Relaxed structures: amorphous SiO2/HfO2 with an oxide layer of 75% Sm and 25% Dy

Each slab has the added oxide between SiO2 below and HfO2 above. Learned potentials melted, quenched and relaxed it. DFT then relaxed only its middle, for up to 12 steps.

A slab (Dy2Hf24O108Si24Sm6), relaxed in r2SCAN:
164
Lattice="10.5 0 0 0 10.5 0 0 0 29" pbc="T T F"
O 4.412 6.795 5.123
O 7.144 5.593 5.224
O 6.762 8.245 5.262
O 9.366 8.758 5.271
O 7.743 0.365 5.457
O 1.712 7.989 5.453
Si 6.051 6.814 5.638
O 9.973 4.476 5.705
O 1.966 5.513 5.659
Si 2.872 6.86 5.843
Si 7.913 9.271 5.851
O 7.751 3.126 6.002
Si 8.308 4.665 6.028
O 5.55 1.588 6.132
Si 0.274 8.526 6.091
Si 7.18 1.645 6.332
Si 0.908 4.649 6.565
O 0.64 10.018 6.582
O 3.124 0.401 6.683
O 1.903 3.441 7.088
O 5.881 6.712 7.25
Si 4.538 0.977 7.25
O 10.245 7.582 7.291
O 8.402 5.485 7.425
O 3.268 7.054 7.421
O 7.734 9.245 7.5
Si 1.796 0.036 7.553
O 4.245 4.676 7.625
O 7.498 1.3 7.91
O 0.429 5.288 7.997
Si 4.544 6.226 8.008
Si 3.195 3.532 8.1
Si 9.655 6.299 8.075
O 5.365 10.351 8.101
O 4.045 2.17 8.208
O 1.057 1.199 8.448
Si 6.973 10.341 8.459
O 2.264 9.379 8.599
O 2.555 3.923 9.591
O 4.776 6.245 9.6
O 9.351 6.657 9.603
Si 0.648 0.831 9.937
O 7.322 10.181 10.002
Si 1.719 9.312 10.137
O 0.014 9.798 10.058
O 9.951 1.771 10.441
O 8.856 4.197 10.553
O 2.003 0.38 10.732
Si 8.686 5.817 10.838
O 7.115 6.111 10.76
Si 5.6 5.594 10.853
O 2.006 8.02 10.921
O 5.456 3.989 11.038
Si 2.253 4.004 11.171
Si 9.695 3.119 11.38
Dy 8.59 0.14 11.563
O 0.681 3.724 11.645
O 3.064 2.941 12.018
O 2.457 5.456 11.968
O 9.42 6.208 12.189
O 5.005 6.316 12.182
Hf 5.004 2.653 12.516
O 8.877 2.364 12.552
Sm 0.78 7.378 12.655
O 5.95 0.886 12.767
O 9.909 9.255 12.901
Si 3.659 6.082 13.006
O 3.067 7.431 13.606
O 7.699 9.963 13.641
O 6.16 3.467 13.817
O 2.502 10.145 13.81
Si 6.267 0.153 14.196
O 1.097 1.898 14.174
O 3.791 4.956 14.152
O 3.83 2.002 14.307
Sm 1.537 4.045 14.32
Si 9.066 9.351 14.253
Si 2.425 1.1 14.488
O 0.825 6.207 14.54
Sm 8.212 2.868 14.784
O 5.341 9.519 14.79
O 9.96 4.037 15.337
O 8.908 8.076 15.253
Sm 3.357 8.873 15.271
O 6.767 1.112 15.443
O 9.672 10.309 15.452
Sm 4.848 3.625 15.659
Dy 9.748 6.048 15.92
O 2.488 0.672 16.129
O 7.045 4.285 16.171
O 2.589 3.71 16.403
Si 9.765 9.117 16.614
O 0.459 7.985 16.704
O 8.399 9.041 17.608
Sm 6.971 0.676 17.773
O 8.382 2.515 17.814
O 5.59 2.62 17.843
O 0.041 10.04 17.824
Hf 1.745 0.627 17.947
O 0.421 5.744 17.921
O 8.305 6.018 17.902
O 2.797 9.196 17.873
O 2.983 5.998 17.959
O 5.683 9.17 17.981
O 0.755 2.399 18.087
Hf 1.786 4.209 18.097
Hf 7.134 4.179 18.137
O 5.749 5.948 18.054
Hf 1.77 7.514 18.334
Hf 6.991 7.584 18.422
O 3.314 0.843 19.191
Hf 9.685 2.392 19.445
O 3.295 3.962 19.42
Hf 4.379 5.875 19.516
Hf 9.616 5.864 19.544
Hf 4.343 9.4 19.458
O 8.467 0.639 19.59
Hf 4.601 2.4 19.589
Hf 9.558 9.525 19.601
O 8.533 4.161 19.706
O 3.267 7.653 19.816
O 8.45 7.706 19.827
O 5.714 0.634 19.936
O 0.502 7.683 19.879
O 0.549 0.58 19.996
O 0.532 4.197 19.973
O 5.802 4.16 19.982
O 5.753 7.63 20.025
O 4.623 2.406 21.649
O 9.877 2.404 21.625
O 4.622 5.905 21.648
O 9.875 5.903 21.625
O 4.621 9.405 21.649
O 9.875 9.404 21.625
O 1.904 2.398 21.834
O 7.149 2.407 21.833
O 1.903 5.9 21.832
O 7.149 5.904 21.833
O 1.904 9.4 21.835
O 7.147 9.405 21.835
Hf 0.79 0.649 22.113
Hf 6.034 0.656 22.13
Hf 0.79 4.149 22.11
Hf 6.034 4.155 22.131
Hf 0.789 7.65 22.11
Hf 6.034 7.654 22.131
Hf 3.37 2.398 23.232
Hf 8.627 2.404 23.213
Hf 3.369 5.899 23.23
Hf 8.627 5.903 23.213
Hf 3.37 9.399 23.232
Hf 8.626 9.403 23.213
O 4.665 0.653 23.605
O 7.478 0.657 23.648
O 9.917 0.654 23.581
O 2.222 4.149 23.648
O 4.665 4.153 23.606
O 7.48 4.156 23.649
O 9.92 4.151 23.581
O 2.222 7.649 23.648
O 4.665 7.651 23.605
O 7.48 7.654 23.647
O 9.919 7.654 23.58
O 2.221 0.649 23.653

A slab (Dy2Hf24O108Si24Sm6), relaxed in r2SCAN:
164
Lattice="10.5 0 0 0 10.5 0 0 0 29" pbc="T T F"
O 4.008 6.889 5.161
O 0.987 2.714 5.299
O 1.86 5.415 5.288
O 1.375 8.033 5.345
O 0.278 0.039 5.492
O 5.607 4.732 5.532
O 6.736 7.254 5.546
O 9.162 8.438 5.699
Si 2.464 6.873 5.758
O 5.872 1.86 5.882
Si 0.933 4.253 5.921
Si 5.41 6.345 5.856
O 9.908 4.815 6.026
Si 0.179 8.973 5.998
O 6.916 9.828 6.145
Si 1.073 1.298 6.151
Si 6.163 3.413 6.349
Si 7.649 8.38 6.337
O 2.594 0.757 6.372
O 7.766 3.491 6.367
Si 6.219 0.589 6.879
Si 8.824 4.387 7.167
O 2.664 7.051 7.378
O 1.383 4.031 7.45
O 5.21 6.527 7.454
O 4.829 0.07 7.575
O 0.377 8.959 7.597
O 0.527 1.597 7.681
Si 3.307 0.58 7.827
O 5.564 3.476 7.849
O 8.032 5.595 7.847
O 7.77 8.082 7.947
O 7.292 1.156 7.991
Si 3.836 6.4 8.305
O 3.392 2.081 8.45
Si 0.557 3.048 8.429
O 9.531 3.603 8.407
O 3.46 4.846 8.428
Si 4.21 3.451 8.713
O 2.446 10.055 8.789
Si 7.938 6.799 8.918
Si 1.073 9.283 9.029
Si 7.062 1.094 9.594
O 1.341 7.809 9.592
O 4.118 7.119 9.695
O 0.761 5.317 9.827
O 9.24 6.952 9.867
O 1.048 2.89 9.959
O 6.746 6.526 10.004
O 5.681 0.8 10.2
O 0.357 10.123 10.196
O 4.552 3.441 10.3
Si 0.348 6.796 10.314
O 8.261 1.343 10.555
Si 5.322 6.9 10.751
Si 0.982 4.167 10.987
O 5.548 8.318 11.457
O 2.3 1.009 11.629
Si 0.977 0.082 11.691
Si 4.115 4.22 11.688
O 2.482 4.521 11.68
O 4.891 5.665 11.705
O 0.38 6.882 11.874
O 7.854 9.622 11.898
Si 8.497 0.664 12.108
Sm 4.424 1.095 12.115
O 10.411 4.257 12.176
O 10.087 0.748 12.306
Sm 8.639 6.013 12.514
Si 6.535 8.915 12.617
O 1.272 9.401 12.694
O 4.44 3.185 12.845
O 7.748 1.299 13.322
O 7.361 4.574 13.443
O 5.655 10.032 13.419
O 7.066 7.636 13.456
Sm 1.279 5.699 13.741
O 9.852 6.839 14.128
Sm 0.293 8.834 14.517
O 2.22 7.428 14.682
Dy 7.062 0.373 15.174
Hf 6.952 4.116 15.249
O 8.563 9.157 15.312
O 6.079 2.312 15.584
O 8.833 3.195 15.637
Hf 7.412 7.519 15.58
O 0.559 4.762 15.664
O 8.439 5.7 15.894
O 5.94 5.848 15.915
O 5.868 8.934 15.936
Si 9.544 4.555 16.118
Dy 3.372 8.37 16.136
O 1.553 9.645 16.341
O 7.217 0.324 17.589
O 4.473 0.162 17.745
Sm 0.534 2.338 17.709
O 7.129 4.09 17.697
O 7.241 7.518 17.692
O 9.747 4.348 17.777
O 2.034 7.381 17.77
O 9.999 0.316 17.868
Sm 5.834 2.211 17.868
O 4.53 4.161 17.883
O 4.624 7.528 17.857
O 9.967 7.474 17.864
O 1.848 4.162 17.951
Hf 5.894 5.709 18.044
Hf 0.633 9.125 18.097
Hf 5.999 9.223 18.102
Hf 0.809 5.808 18.325
O 2.24 1.928 18.995
Hf 8.569 0.474 19.325
Hf 3.269 3.95 19.374
Hf 8.424 3.975 19.394
Hf 8.559 7.479 19.392
O 2.189 9.345 19.37
Hf 3.453 0.453 19.462
O 7.44 2.192 19.507
Hf 3.35 7.464 19.453
O 7.377 5.778 19.565
O 7.434 9.235 19.585
O 9.928 2.358 19.712
O 2.155 5.803 19.807
O 4.678 5.796 19.833
O 4.592 2.225 19.878
O 9.936 5.767 19.872
O 4.744 9.178 19.877
O 9.946 9.192 19.867
O 3.527 0.491 21.524
O 8.778 0.494 21.513
O 3.527 3.99 21.524
O 8.781 3.996 21.51
O 3.524 7.498 21.525
O 8.778 7.505 21.51
O 0.809 0.495 21.716
O 6.056 0.492 21.718
O 0.81 3.992 21.712
O 6.056 3.995 21.71
O 0.807 7.497 21.717
O 6.053 7.495 21.711
Hf 4.942 2.243 22.004
Hf 10.195 2.243 21.995
Hf 4.941 5.744 22.005
Hf 10.197 5.744 21.993
Hf 4.939 9.244 22.007
Hf 10.193 9.247 21.998
Hf 2.279 0.492 23.11
Hf 7.533 0.493 23.101
Hf 2.278 3.99 23.108
Hf 7.532 3.995 23.095
Hf 2.277 7.494 23.111
Hf 7.53 7.495 23.096
O 1.131 2.244 23.531
O 3.576 2.24 23.48
O 6.386 2.248 23.526
O 8.826 2.246 23.466
O 1.134 5.741 23.526
O 3.576 5.742 23.48
O 6.387 5.746 23.524
O 8.829 5.747 23.463
O 1.131 9.245 23.531
O 3.575 9.243 23.486
O 6.385 9.242 23.529
O 8.827 9.247 23.473

A slab (Dy2Hf24O108Si24Sm6), relaxed in r2SCAN:
164
Lattice="10.5 0 0 0 10.5 0 0 0 29" pbc="T T F"
O 7.545 0.778 5.035
O 10.329 0.141 5.152
O 1.851 8.677 5.263
O 4.796 1.503 5.379
O 2.276 0.732 5.529
O 6.737 3.185 5.548
O 2.401 5.958 5.481
Si 8.825 0.057 5.764
Si 6.364 1.635 5.793
O 4.416 7.71 5.765
O 8.548 8.969 5.759
Si 2.773 7.508 5.917
Si 1.202 10.078 5.857
O 2.776 3.269 6.039
O 6.147 5.694 5.959
Si 3.366 1.736 6.146
Si 2.027 4.667 6.449
O 0.393 4.509 6.495
Si 6.69 4.343 6.66
O 9.346 6.672 6.7
Si 5.548 6.995 6.721
Si 8.456 7.984 7.025
O 8.212 4.478 7.203
O 6.854 7.806 7.233
O 8.913 0.657 7.296
Si 9.656 5.201 7.311
O 6.475 1.238 7.375
O 0.888 9.844 7.447
O 2.497 7.604 7.516
O 3.584 1.217 7.662
O 5.593 3.934 7.802
O 2.55 5.073 7.937
O 4.798 6.534 8.081
O 9.142 8.653 8.329
Si 7.773 1.135 8.358
Si 3.217 6.475 8.427
Si 0.05 9.358 8.749
O 10.115 5.268 8.858
Si 3.744 0.799 9.149
O 8.211 2.396 9.215
O 4.656 9.971 9.346
Si 5.437 3.53 9.422
O 7.226 0.063 9.478
O 9.901 0.049 9.677
O 5.002 1.839 9.704
O 1.204 8.819 9.764
O 2.444 0.681 10.04
O 3.212 6.699 10.015
O 4.186 4.325 10.074
Si 5.823 0.195 10.211
O 6.651 3.756 10.403
Si 10.088 5.357 10.48
Si 8.296 2.924 10.83
Si 1.889 9.851 10.865
O 8.832 4.479 11.045
O 0.951 4.586 10.99
Si 4.11 5.711 10.96
O 9.948 6.853 10.978
Si 9.849 0.547 11.243
O 9.756 2.136 11.16
O 5.473 6.142 11.633
O 5.697 0.075 11.745
O 2.955 9.083 11.739
O 0.737 10.441 11.853
O 3.04 5.562 12.222
O 8.67 10.391 12.156
O 7.562 2.477 12.261
Si 1.797 4.46 12.342
Sm 8.819 8.095 12.452
O 2.569 3.064 12.564
Sm 6.802 4.652 12.743
Sm 2.325 7.628 13.157
Dy 6.844 0.568 13.401
O 8.506 6.076 13.491
O 5.25 2.971 13.611
O 0.997 5.04 13.617
Si 3.626 2.751 13.777
O 0.176 7.889 13.752
O 6.96 8.557 13.752
O 3.46 1.165 14.087
Hf 10.159 6.118 14.596
O 5.867 5.443 14.79
Hf 5.753 7.48 14.925
O 3.729 7.631 14.896
O 3.357 3.735 15.039
O 5.562 10.367 15.184
Si 4.108 0.522 15.444
Hf 5.208 3.777 15.855
O 6.896 2.637 16.025
O 9.179 5.218 16.02
O 2.943 10.092 16.079
O 0.608 6.863 16.369
O 10.122 1.119 16.503
O 4.379 1.756 16.535
Sm 9.062 3.062 16.58
O 6.165 7.367 16.799
Dy 2.403 8.069 16.763
Sm 6.41 0.923 17.748
O 5.107 4.683 17.732
O 0.427 4.133 17.888
Hf 9.996 5.913 17.876
O 1.024 9.517 18.022
Sm 2.691 0.766 18.121
O 8.104 9.868 18.089
O 8.052 4.614 18.154
O 4.658 10.141 18.245
Hf 9.901 0.393 18.258
Hf 6.617 6.131 18.293
O 8.537 1.968 18.589
O 8.428 7.097 18.604
O 3.093 7.831 18.813
O 3.056 2.768 18.895
O 0.614 6.815 19.234
O 0.719 1.616 19.254
O 6.036 2.45 19.408
Hf 4.539 3.826 19.621
O 6.096 7.534 19.604
Hf 1.174 3.537 19.651
Hf 7.913 8.736 19.714
Hf 4.577 8.896 19.73
Hf 7.898 3.458 19.779
Hf 1.243 8.536 19.784
O 9.836 9.579 20.134
O 9.776 4.372 20.241
O 6.353 4.897 20.179
O 2.802 4.776 20.287
O 2.801 9.961 20.251
O 6.381 9.99 20.253
O 1.067 3.494 21.879
O 4.569 3.493 21.876
O 8.071 3.495 21.874
O 1.061 8.745 21.871
O 4.57 8.743 21.871
O 8.08 8.745 21.871
O 1.068 0.772 22.066
O 4.569 0.769 22.067
O 8.071 0.772 22.063
O 1.066 6.019 22.067
O 4.567 6.018 22.068
O 8.068 6.021 22.063
Hf 2.815 4.904 22.361
Hf 6.318 4.905 22.358
Hf 9.816 4.903 22.359
Hf 2.816 10.158 22.355
Hf 6.321 10.156 22.353
Hf 9.819 10.153 22.357
Hf 1.068 2.238 23.461
Hf 4.569 2.24 23.458
Hf 8.071 2.239 23.456
Hf 1.065 7.492 23.456
Hf 4.568 7.491 23.455
Hf 8.07 7.491 23.454
O 2.818 3.534 23.834
O 6.32 3.533 23.829
O 9.814 3.531 23.833
O 2.814 8.784 23.823
O 6.321 8.784 23.823
O 9.819 8.783 23.834
O 2.818 1.092 23.882
O 6.32 1.091 23.881
O 9.818 1.088 23.884
O 2.817 6.345 23.883
O 6.318 6.343 23.882
O 9.815 6.339 23.883

A slab (Dy2Hf24O108Si24Sm6), relaxed in r2SCAN:
164
Lattice="10.5 0 0 0 10.5 0 0 0 29" pbc="T T F"
O 3.939 5.173 5.099
O 6.318 6.711 5.076
O 1.421 1.264 5.33
O 8.316 8.392 5.254
O 9.181 1.003 5.396
O 1.202 4.577 5.394
O 3.978 0.631 5.531
O 0.269 9.429 5.53
O 8.992 4.563 5.592
O 10.44 6.802 5.602
O 5.67 9.144 5.562
O 6.534 1.057 5.755
Si 5.37 5.598 5.767
Si 6.825 8.054 5.837
Si 0.126 0.5 5.913
O 6.305 4.277 5.924
Si 2.709 4.539 5.986
Si 9.786 8.22 5.961
Si 10.389 5.257 6.075
Si 5.329 0.082 6.205
Si 2.78 1.459 6.199
O 3.137 3.019 6.284
Si 7.97 1.132 6.477
Si 7.769 4.099 6.582
O 8.038 2.604 7.112
O 4.993 6.322 7.168
O 2.613 5.385 7.371
O 0.086 0.824 7.526
O 7.034 8.044 7.466
O 9.595 8.329 7.576
O 8.042 10.459 7.589
O 2.591 0.856 7.7
O 10.423 5.112 7.709
O 5.168 0.045 7.828
O 7.86 4.992 7.932
Si 3.793 6.082 8.211
Si 8.206 8.943 8.155
Si 1.27 0.757 8.627
Si 9.235 4.966 8.801
O 3.4 7.491 8.905
O 4.062 4.8 9.198
Si 5.171 0.551 9.376
O 1.337 9.914 9.49
O 1.188 2.036 9.583
O 4.488 2.059 9.563
O 9.411 3.646 9.724
O 8.39 8.953 9.762
O 9.066 6.185 9.861
O 6.628 0.742 10.043
O 4.446 9.75 10.112
Si 4.191 3.539 10.215
Si 3.825 8.246 10.291
O 4.725 7.11 11.004
Si 1.608 2.244 11.133
Si 1.466 9.777 11.112
O 2.855 3.285 11.153
O 5.287 4.206 11.203
Si 9.35 3.352 11.331
O 2.53 8.538 11.279
Si 8.909 9.08 11.308
Si 8.525 6.161 11.402
Si 7.118 1.027 11.603
O 8.208 2.262 11.611
O 6.944 6.088 11.611
O 10.455 9.548 11.594
O 2.054 0.733 11.655
Si 5.384 5.771 11.731
O 0.294 2.805 11.869
O 8.926 7.608 12.01
O 7.968 10.172 12.021
O 9.123 4.798 12.072
O 5.872 1.33 12.529
O 4.648 5.739 13.14
Sm 4.008 0.52 13.591
O 5.118 9.056 13.894
O 2.24 9.486 13.89
Sm 3.467 7.616 14.048
O 2.721 2.457 14.148
O 2.19 5.629 14.212
Hf 3.567 4.212 14.317
O 5.509 4.161 15.035
Sm 0.679 9.14 15.402
O 4.961 0.814 15.564
O 7.828 0.363 15.906
O 4.658 7.067 15.922
O 9.945 7.352 15.88
Sm 6.069 9.318 15.863
O 0.056 0.617 15.961
Sm 6.531 2.282 16.017
Sm 1.006 5.749 16.133
Dy 1.388 2.308 16.222
Hf 6.192 5.718 16.159
O 10.476 3.825 16.256
O 3.054 4.094 16.251
O 7.367 7.338 16.302
O 2.283 7.831 16.427
O 7.481 4.431 16.877
Hf 9.066 0.415 17.455
Hf 8.884 7.596 17.636
Hf 3.636 7.367 17.829
O 10.287 9.18 17.845
O 5.238 2.615 17.859
O 5.115 5.65 17.956
O 4.942 8.901 17.951
O 10.337 1.937 18.084
Dy 9.149 3.817 18.139
Hf 3.749 3.918 18.149
O 10.058 5.932 18.143
O 7.742 1.848 18.195
O 7.752 9.422 18.236
O 2.314 2.647 18.349
O 2.423 5.527 18.341
O 7.489 7.065 19.146
O 2.183 7.757 19.296
O 2.127 0.261 19.518
Hf 6.289 2.301 19.533
Hf 6.197 9.021 19.495
Hf 0.906 5.952 19.646
Hf 0.884 9.26 19.638
Hf 1.013 1.894 19.682
O 7.468 4.022 19.739
Hf 6.283 5.638 19.708
O 5.605 0.413 19.999
O 0.129 3.986 20.017
O 4.819 3.932 20.069
O 5.033 7.369 20.118
O 10.104 0.393 20.158
O 10.224 7.516 20.174
O 0.949 2.18 21.76
O 6.199 2.181 21.762
O 0.949 5.69 21.758
O 6.199 5.686 21.762
O 0.951 9.187 21.759
O 6.2 9.187 21.762
O 3.672 2.19 21.955
O 8.921 2.191 21.955
O 3.672 5.69 21.956
O 8.921 5.69 21.954
O 3.672 9.189 21.955
O 8.923 9.188 21.955
Hf 4.788 0.44 22.245
Hf 10.038 0.44 22.243
Hf 4.786 3.94 22.248
Hf 10.035 3.941 22.244
Hf 4.787 7.441 22.245
Hf 10.037 7.44 22.243
Hf 2.201 2.187 23.344
Hf 7.452 2.187 23.346
Hf 2.201 5.689 23.344
Hf 7.452 5.689 23.346
Hf 2.201 9.188 23.344
Hf 7.453 9.188 23.345
O 0.908 0.439 23.716
O 6.159 0.44 23.718
O 0.909 3.941 23.714
O 6.159 3.939 23.719
O 0.908 7.441 23.716
O 6.159 7.443 23.718
O 3.349 0.439 23.768
O 8.6 0.438 23.768
O 3.349 3.939 23.772
O 8.6 3.941 23.771
O 3.349 7.439 23.769
O 8.601 7.437 23.77

A slab (Dy2Hf24O108Si24Sm6), relaxed in r2SCAN:
164
Lattice="10.5 0 0 0 10.5 0 0 0 30" pbc="T T F"
O 1.486 5.811 5.498
O 1.448 0.438 5.792
O 2.027 2.975 5.754
O 0.643 8.482 5.855
O 9.312 0.175 6.173
O 3.98 1.221 6.17
Si 1.259 4.335 6.212
O 6.756 0.891 6.335
O 10.128 4.132 6.251
Si 1.515 7.2 6.407
O 5.111 9.277 6.416
Si 0.287 9.986 6.414
Si 2.407 1.551 6.488
O 3.102 7.544 6.621
Si 5.26 0.381 6.74
Si 8.188 0.898 7.147
Si 4.492 8.036 7.299
O 7.865 5.227 7.428
O 8.543 2.497 7.474
Si 9.067 4.085 7.507
O 5.612 6.841 7.495
O 1.867 4.511 7.715
O 0.76 6.857 7.814
O 0.387 9.993 8.037
O 2.063 1.444 8.118
O 5.217 0.581 8.341
Si 6.961 6.324 8.293
O 8.077 10.421 8.492
Si 0.943 5.465 8.635
O 7.754 7.709 8.726
O 10.018 4.666 8.758
O 4.125 8.691 8.756
Si 0.948 0.635 9.039
Si 4.861 9.972 9.449
O 6.559 5.363 9.545
Si 7.75 9.16 9.464
O 10.415 1.728 9.693
O 1.413 5.895 10.052
O 6.258 9.352 10.086
O 8.273 3.26 10.308
O 1.598 10.316 10.26
O 4.199 0.182 10.699
Si 7.207 4.44 10.717
O 8.715 9.115 10.779
Si 9.498 2.351 10.909
O 5.972 3.753 11.503
Si 1.426 6.439 11.55
O 8.749 1.097 11.622
O 8.059 5.492 11.567
O 1.81 8.018 11.581
Si 1.608 9.612 11.717
O 10.374 3.106 12.075
O 2.616 5.527 12.087
Si 9.118 10.081 12.061
Si 4.176 0.459 12.313
O 0.007 6.188 12.263
O 4.965 6.796 12.436
O 0.177 9.893 12.41
O 4.145 2.078 12.52
O 2.725 10.283 12.69
Si 5.232 3.236 12.846
Si 9.034 5.838 12.803
Sm 6.399 8.325 12.964
Si 3.787 5.978 13.094
O 5.418 10.359 13.108
O 8.276 9.75 13.374
O 8.282 7.019 13.538
O 4.38 4.463 13.551
Si 10.252 3.332 13.738
O 9.036 4.514 13.815
O 6.282 2.84 13.993
O 3.006 6.584 14.339
O 9.734 1.944 14.39
O 0.913 4.009 14.638
Sm 7.586 1.056 14.803
O 0.351 7.12 15.226
O 6.529 8.181 15.199
Sm 8.882 8.081 15.505
Sm 7.002 4.556 15.556
Sm 3.218 4.229 15.668
O 5.243 5.914 15.92
Hf 2.166 7.702 15.9
O 4.096 8.373 16.034
Si 5.437 7.517 16.242
O 8.75 10.207 16.174
Sm 0.323 0.951 16.381
O 7.832 2.683 16.362
O 8.403 6.027 16.41
Dy 0.05 5.293 16.532
O 2.19 2.507 16.569
O 1.617 9.572 16.578
O 2.288 5.865 16.672
O 6.128 7.671 17.76
O 6.542 4.422 18.049
O 0.82 7.229 18.003
O 6.504 1.058 18.181
O 9.247 1.156 18.245
O 3.753 4.319 18.246
O 8.828 7.862 18.245
O 1.167 4.335 18.329
O 9.109 4.453 18.285
O 1.273 0.929 18.409
O 3.768 0.88 18.355
Dy 7.809 9.815 18.364
Hf 7.727 2.678 18.465
Hf 7.734 6.123 18.519
O 3.386 7.85 18.482
Hf 2.524 9.757 18.535
Hf 2.467 2.621 18.637
Hf 2.373 6.026 18.783
Hf 5.183 0.902 19.798
Hf 5.151 4.388 19.775
Hf 10.277 7.8 19.752
Hf 5.011 7.9 19.798
O 0.996 9.451 19.808
O 6.173 9.541 19.826
Hf 10.369 0.879 19.904
Hf 10.346 4.322 19.917
O 6.234 6.208 19.914
O 6.29 2.721 20.004
O 1.029 2.635 20.158
O 0.98 6.101 20.245
O 8.919 6.13 20.236
O 9.021 9.704 20.244
O 3.781 2.657 20.271
O 8.962 2.657 20.272
O 3.76 6.054 20.304
O 3.717 9.661 20.289
O 10.123 0.893 21.944
O 10.124 4.391 21.947
O 10.127 7.888 21.948
O 4.876 0.884 21.955
O 4.88 4.386 21.953
O 4.88 7.878 21.958
O 2.349 0.879 22.139
O 7.595 0.894 22.147
O 2.349 4.378 22.141
O 2.353 7.878 22.146
O 7.597 4.396 22.152
O 7.598 7.89 22.151
Hf 3.465 2.631 22.433
Hf 8.711 2.643 22.432
Hf 3.467 6.127 22.436
Hf 8.713 6.142 22.436
Hf 3.466 9.63 22.438
Hf 8.71 9.643 22.43
Hf 0.876 0.881 23.527
Hf 6.127 0.889 23.541
Hf 0.877 4.379 23.531
Hf 6.126 4.389 23.543
Hf 0.878 7.879 23.532
Hf 6.128 7.886 23.545
O 4.833 2.638 23.91
O 10.083 2.639 23.904
O 4.83 6.13 23.918
O 10.081 6.137 23.909
O 4.83 9.636 23.917
O 10.08 9.643 23.901
O 2.025 2.627 23.954
O 7.276 2.64 23.963
O 2.022 6.126 23.955
O 7.275 6.142 23.969
O 2.021 9.629 23.955
O 7.272 9.64 23.96

A slab (Dy2Hf24O108Si24Sm6), relaxed in r2SCAN:
164
Lattice="10.5 0 0 0 10.5 0 0 0 29" pbc="T T F"
O 3.78 10.468 5.009
O 1.109 0.936 5.088
O 9.047 0.356 5.299
O 6.567 9.819 5.268
O 8.426 7.992 5.426
Si 2.573 0.771 5.769
Si 8.095 9.594 5.8
Si 10.237 1.318 5.923
O 10.096 2.97 5.933
O 6.473 6.124 5.925
Si 5.128 10.182 5.933
O 3.135 2.263 6.107
O 8.878 5.301 6.172
Si 7.968 6.648 6.282
O 5.051 3.951 6.453
O 5.435 1.147 6.615
O 4.681 8.892 6.819
Si 4.541 2.48 6.903
Si 9.962 4.317 6.895
Si 5.628 5.337 7.076
O 0.673 5.413 7.175
O 2.347 10.496 7.204
O 8.275 9.634 7.413
O 10.433 0.871 7.478
O 2.32 7.533 7.593
O 4.578 6.407 7.683
Si 3.906 7.888 7.832
O 7.896 7.128 7.851
Si 0.96 6.769 8.069
O 10.276 7.886 8.056
Si 1.273 0.52 8.309
O 9.624 3.639 8.342
O 6.603 4.826 8.274
Si 8.754 8.41 8.365
O 4.354 2.448 8.51
O 1.941 1.766 9.07
O 4.252 8.477 9.296
O 2.723 4.238 9.498
Si 3.176 2.706 9.566
O 1.189 6.249 9.626
O 0.573 10.189 9.568
Si 9.541 4.006 9.9
Si 6.741 5.196 9.851
O 8.713 8.913 9.876
O 6.284 6.734 10.086
O 8.367 5.023 10.196
Si 2.386 5.485 10.512
Si 4.884 7.47 10.463
O 3.74 6.367 10.636
Si 9.798 9.906 10.607
O 5.938 4.215 10.789
O 10.433 3.289 10.913
O 3.603 2.235 11.049
O 8.867 0.666 11.127
O 5.228 8.536 11.586
Sm 3.813 10.357 11.627
O 6.152 0.889 11.721
O 10.355 9.115 11.883
O 2.059 4.956 11.974
O 2.493 8.506 12.111
Si 7.698 0.957 12.263
Sm 5.475 2.959 12.449
O 1.654 0.443 12.46
Sm 1.506 2.831 12.638
Si 1.251 9.37 12.69
O 7.763 2.45 12.979
Sm 6.376 8.701 13.512
O 7.863 0.051 13.597
O 3.692 2.22 13.772
O 4.215 10.111 13.8
O 8.07 7.456 13.98
O 4.979 6.907 14.132
O 0.244 3.646 14.164
Dy 2.839 7.188 14.249
O 1.177 8.861 14.223
Si 3.97 0.928 14.74
O 10.352 6.245 14.685
Hf 8.379 1.768 14.975
Si 0.58 4.856 15.16
O 2.201 5.196 15.235
Si 8.994 7.001 15.189
O 10.111 1.13 15.322
O 5.497 1.127 15.391
O 6.263 9.029 15.83
O 2.927 0.772 15.967
O 7.948 3.352 16.012
O 8.042 6.018 16.127
Sm 0.821 10.008 16.079
Sm 5.76 6.847 16.198
O 3.453 7.899 16.235
O 9.44 8.224 16.218
Si 6.105 0.007 16.429
O 7.604 0.643 16.654
O 0.13 4.508 16.68
Dy 2.601 4.496 17.466
Hf 8.712 4.482 17.479
O 5.127 10.427 17.744
O 1.691 2.495 17.798
O 1.712 6.516 17.899
O 4.342 2.865 17.984
O 4.444 6.127 18.004
O 2.261 9.746 18.064
O 10.056 9.916 18.073
Hf 3.131 1.19 18.191
Hf 3.115 7.832 18.213
Hf 8.777 8.07 18.184
O 9.427 2.7 18.268
O 9.515 6.24 18.339
O 6.935 7.228 18.315
Hf 8.609 0.895 18.547
O 6.878 4.478 18.811
O 7.613 9.584 19.015
O 6.94 1.428 19.496
Hf 5.615 2.979 19.512
O 1.762 4.499 19.5
Hf 5.763 6.176 19.532
Hf 0.57 2.836 19.583
Hf 0.587 6.203 19.627
Hf 0.853 9.764 19.706
Hf 5.814 10.029 19.659
O 1.833 1.078 19.825
O 4.747 8.174 19.836
O 1.866 7.998 19.921
O 4.464 1.079 20.021
O 9.798 8.134 20.026
O 9.813 0.982 20.152
O 9.848 4.515 20.161
O 4.62 4.598 20.189
O 0.479 2.832 21.742
O 5.732 2.832 21.748
O 0.482 6.328 21.74
O 5.731 6.333 21.749
O 0.481 9.829 21.742
O 5.735 9.829 21.747
O 3.207 2.835 21.944
O 8.452 2.833 21.936
O 3.205 6.335 21.943
O 8.455 6.336 21.935
O 3.204 9.836 21.944
O 8.456 9.833 21.936
Hf 4.32 1.085 22.235
Hf 9.57 1.085 22.224
Hf 4.321 4.586 22.233
Hf 9.569 4.584 22.222
Hf 4.319 8.087 22.234
Hf 9.571 8.084 22.223
Hf 1.733 2.833 23.328
Hf 6.986 2.832 23.33
Hf 1.733 6.332 23.329
Hf 6.988 6.334 23.33
Hf 1.731 9.833 23.33
Hf 6.989 9.83 23.33
O 0.44 1.083 23.697
O 5.694 1.083 23.705
O 0.44 4.584 23.696
O 5.693 4.586 23.705
O 8.134 4.584 23.748
O 0.439 8.084 23.697
O 5.693 8.088 23.704
O 2.88 1.085 23.759
O 8.136 1.083 23.752
O 2.881 4.584 23.756
O 2.879 8.084 23.757
O 8.136 8.082 23.753
